Relaxed structures: P63/m Nb3Te4(10-10) on Pm-3m TmTl(110)

1 cell of Nb3Te4(10-10) on 2 of TmTl(110), with [0001] along [001]; the film is strained by +1.6% and −2.5% in the plane and +0.1% along its normal. The learned potential PET-MAD placed the film on the substrate, for up to three pairs of terminations. DFT then relaxed up to 6 Å on each side of the interface, with the rest of the substrate held and the rest of the film rigid, and the same atoms of each slab alone.

The interface (12 Nb, 16 Te, 10 Tl and 10 Tm atoms), relaxed in r2SCAN+rVV10:
48
Lattice="3.7073 0 0 0 10.4859 0 0 0 43.2" pbc="T T F"
Tl 1.846 2.63 6.576
Tl 1.846 7.873 6.576
Tm 3.699 0.01 6.675
Tm 3.699 5.253 6.675
Tl 1.852 0.009 9.382
Tm 3.704 2.627 9.401
Tl 1.852 5.252 9.382
Tm 3.704 7.87 9.401
Tm 0 0 12.08
Tl 1.854 2.622 12.08
Tm 0 5.243 12.08
Tl 1.854 7.865 12.08
Tm 3.704 2.68 14.511
Tl 1.851 5.351 14.832
Tl 1.85 10.466 14.799
Tm 3.704 7.886 14.949
Tl 1.849 2.524 16.889
Tl 1.849 7.351 17.581
Tm 3.701 0.103 17.802
Tm 3.702 4.739 18.113
Nb 1.847 2.259 19.726
Te 1.847 9.878 20.062
Te 3.7 3.879 21.035
Nb 3.7 1.047 21.464
Te 3.701 9.06 23.152
Te 1.847 1.773 23.62
Te 1.847 5.909 23.678
Nb 3.7 3.917 24.197
Nb 1.848 8.488 25.148
Nb 3.7 0.308 25.319
Nb 1.847 4.914 26.282
Te 3.7 2.91 26.774
Te 3.7 7.043 26.814
Te 1.845 10.24 27.335
Nb 1.848 7.68 28.954
Te 1.845 4.914 29.311
Te 3.701 9.122 30.47
Nb 3.7 6.359 30.827
Te 3.701 3.925 32.562
Te 1.849 0.79 32.819
Te 1.848 7.091 32.964
Nb 3.702 9.236 33.422
Nb 1.845 3.286 34.545
Nb 3.701 5.719 34.679
Nb 1.846 10.38 35.38
Te 3.701 8.426 36.13
Te 3.704 1.863 36.321
Te 1.847 5.088 36.635

The strained slab of P63/m Nb3Te4(10-10) alone (12 Nb and 16 Te atoms), relaxed in r2SCAN+rVV10:
28
Lattice="3.7073 0 0 0 10.4859 0 0 0 30.24" pbc="T T F"
Nb 1.845 2.309 6.671
Te 1.845 10.119 6.716
Te 3.698 3.887 7.969
Nb 3.699 1.065 8.316
Te 3.699 9.074 10.015
Te 1.845 1.764 10.518
Te 1.845 5.912 10.571
Nb 3.699 3.909 11.059
Nb 1.846 8.491 12.029
Nb 3.698 0.311 12.2
Nb 1.846 4.917 13.164
Te 3.699 2.913 13.656
Te 3.698 7.046 13.696
Te 1.844 10.243 14.216
Nb 1.846 7.682 15.836
Te 1.844 4.917 16.192
Te 3.699 9.124 17.351
Nb 3.698 6.361 17.708
Te 3.699 3.927 19.443
Te 1.848 0.792 19.7
Te 1.846 7.093 19.845
Nb 3.7 9.239 20.303
Nb 1.844 3.288 21.427
Nb 3.7 5.722 21.56
Nb 1.844 10.383 22.261
Te 3.7 8.428 23.011
Te 3.702 1.865 23.203
Te 1.846 5.09 23.517

The interface (12 Nb, 16 Te, 10 Tl and 10 Tm atoms), relaxed in r2SCAN+rVV10:
48
Lattice="3.7073 0 0 0 10.4859 0 0 0 43.2" pbc="T T F"
Tl 1.846 2.63 6.569
Tl 1.846 7.873 6.569
Tm 3.699 0.01 6.668
Tm 3.699 5.253 6.668
Tl 1.852 0.009 9.376
Tm 3.704 2.627 9.395
Tl 1.852 5.252 9.376
Tm 3.704 7.87 9.395
Tm 0 0 12.073
Tl 1.854 2.622 12.073
Tm 0 5.243 12.073
Tl 1.854 7.865 12.073
Tm 0.006 2.62 14.579
Tm 3.704 7.872 14.702
Tl 1.856 10.461 14.847
Tl 1.856 5.274 14.856
Tl 1.871 2.663 17.064
Tl 1.859 7.963 17.384
Tm 0.024 0.141 17.899
Tm 0.025 5.212 17.897
Te 0.028 2.727 19.879
Te 1.883 5.924 20.241
Te 1.884 10.096 20.305
Nb 0.032 8.058 20.831
Nb 1.882 2.214 21.91
Nb 0.029 4.475 22.043
Nb 1.883 9.063 22.919
Te 0.029 7.065 23.406
Te 0.029 0.709 23.504
Te 1.883 3.935 24.063
Nb 1.884 1.365 25.635
Te 1.881 9.085 25.991
Te 0.029 2.807 27.15
Nb 0.029 0.044 27.507
Te 0.03 7.967 29.133
Te 1.883 0.679 29.647
Te 1.885 4.81 29.691
Nb 0.03 2.805 30.185
Nb 1.883 7.417 31.148
Nb 0.028 9.723 31.32
Nb 1.882 3.823 32.284
Te 0.029 1.82 32.791
Te 0.029 5.963 32.815
Te 1.88 9.152 33.326
Nb 1.883 6.619 34.984
Te 1.883 3.776 35.379
Nb 0.031 5.428 36.622
Te 0.025 8.099 36.577

The strained slab of P63/m Nb3Te4(10-10) alone (12 Nb and 16 Te atoms), relaxed in r2SCAN+rVV10:
28
Lattice="3.7073 0 0 0 10.4859 0 0 0 30.24" pbc="T T F"
Te 0.035 2.733 6.704
Te 1.889 5.946 7.04
Te 1.89 9.874 7.246
Nb 0.036 7.912 7.956
Nb 1.889 2.07 8.677
Nb 0.035 4.526 8.808
Nb 1.887 9.014 9.949
Te 0.034 0.689 10.381
Te 0.034 6.987 10.526
Te 1.888 3.861 10.789
Nb 1.889 1.446 12.528
Te 1.886 9.166 12.884
Te 0.034 2.888 14.043
Nb 0.033 0.125 14.4
Te 0.035 8.048 16.026
Te 1.888 0.76 16.539
Te 1.889 4.891 16.583
Nb 0.034 2.886 17.077
Nb 1.888 7.497 18.041
Nb 0.033 9.804 18.212
Nb 1.886 3.904 19.177
Te 0.033 1.901 19.684
Te 0.034 6.044 19.707
Te 1.884 9.233 20.219
Nb 1.887 6.699 21.877
Te 1.887 3.857 22.271
Nb 0.035 5.508 23.514
Te 0.03 8.18 23.469
